Relaxed structures from a DFT study of Si on Co's site in CoSi (P213)

They can include metastable forms and reference structures, such as a clean host or a free molecule. Learned potentials proposed many of the starting structures, and made any amorphous part.

A periodic cell (Co63Si65), relaxed in PBEsol:
128
Lattice="0 8.7707 8.7707 8.7707 0 8.7707 8.7707 8.7707 0" pbc="T T T"
Co 5.023 5.033 0.642
Si 0.659 0.662 0.661
Co 3.754 2.863 1.542
Co 8.157 7.322 1.508
Co 10.297 8.227 2.704
Co 5.935 3.752 2.834
Co 1.54 3.758 2.861
Si 5.065 5.893 2.882
Co 5.901 8.111 2.858
Si 9.46 10.354 3.042
Si 3.703 3.706 3.705
Co 7.224 5.953 3.724
Si 8.071 8.098 3.699
Co 2.86 1.544 3.756
Co 2.832 5.938 3.75
Co 7.208 10.323 3.753
Co 5.03 0.644 5.025
Co 0.64 5.027 5.031
Co 5.028 5.031 5.03
Co 9.408 5.039 5.018
Co 5.016 9.41 5.038
Si 5.89 2.883 5.067
Si 5.88 7.26 5.079
Si 10.271 7.263 5.073
Co 9.413 9.392 5.052
Si 10.294 11.659 5.103
Co 3.749 2.836 5.937
Co 8.108 2.859 5.903
Si 2.88 5.069 5.892
Si 7.257 5.08 5.881
Co 8.12 7.222 5.93
Co 12.509 7.217 5.93
Si 7.255 9.455 5.901
Si 11.66 9.454 5.903
Co 8.128 11.599 5.936
Co 3.722 7.228 5.951
Co 5.949 3.725 7.226
Co 10.32 3.755 7.209
Co 5.928 8.123 7.221
Co 10.319 8.128 7.219
Co 14.692 8.139 7.204
Co 5.928 12.512 7.215
Co 10.32 12.509 7.228
Si 5.077 5.883 7.259
Si 9.452 5.903 7.257
Co 1.506 8.161 7.321
Si 5.072 10.275 7.262
Si 9.454 10.276 7.274
Si 13.851 10.283 7.262
Si 9.448 14.643 7.266
Si 8.096 3.701 8.073
Co 2.856 5.904 8.11
Co 7.219 5.931 8.122
Co 11.596 5.938 8.13
Si 3.697 8.074 8.097
Si 8.08 8.083 8.082
Si 12.459 8.081 8.079
Co 7.218 10.322 8.127
Co 11.606 10.322 8.13
Si 8.077 12.462 8.079
Si 12.477 12.459 8.082
Co 7.202 14.695 8.137
Co 7.32 1.509 8.16
Co 2.703 10.301 8.225
Co 5.036 5.02 9.409
Co 9.388 5.054 9.415
Si 14.64 7.267 9.45
Co 5.05 9.416 9.39
Co 9.41 9.413 9.412
Co 13.783 9.425 9.399
Si 14.671 11.643 9.439
Co 9.397 13.786 9.423
Si 10.351 3.044 9.462
Si 5.9 7.258 9.454
Si 10.272 7.275 9.456
Si 10.275 11.644 9.458
Si 5.901 11.663 9.453
Si 10.318 15.89 9.458
Co 8.223 2.706 10.299
Si 7.26 5.075 10.273
Si 11.656 5.105 10.296
Co 3.751 7.211 10.321
Co 8.125 7.221 10.32
Co 12.505 7.23 10.322
Si 7.272 9.458 10.274
Si 11.64 9.459 10.277
Si 15.886 9.46 10.321
Co 8.128 11.609 10.321
Co 12.52 11.6 10.32
Si 11.669 13.819 10.278
Si 7.26 13.855 10.281
Si 3.041 9.464 10.352
Co 5.934 8.131 11.598
Co 10.319 8.132 11.608
Si 9.456 10.279 11.642
Co 10.319 12.523 11.599
Co 14.724 12.504 11.584
Si 9.438 14.674 11.642
Si 13.844 14.655 11.646
Si 9.451 5.905 11.662
Si 5.101 10.297 11.657
Si 13.816 10.28 11.67
Co 7.213 5.931 12.511
Si 8.078 8.081 12.461
Si 12.455 8.083 12.479
Co 7.226 10.324 12.507
Co 11.597 10.322 12.521
Si 8.08 12.48 12.457
Si 12.466 12.468 12.467
Si 16.841 12.479 12.472
Co 11.583 14.727 12.502
Si 12.47 16.845 12.477
Co 9.421 9.4 13.784
Si 14.652 11.648 13.845
Si 10.277 11.672 13.818
Co 13.788 13.791 13.789
Si 14.654 16.031 13.832
Si 10.28 7.264 13.853
Si 7.264 9.451 14.642
Co 8.135 7.205 14.693
Si 11.64 9.441 14.672
Co 12.501 11.586 14.726
Si 11.645 13.847 14.654
Si 16.028 13.833 14.656
Si 9.457 10.322 15.888
Si 13.83 14.658 16.03
Si 12.476 12.474 16.843
Si 16.796 16.799 16.797
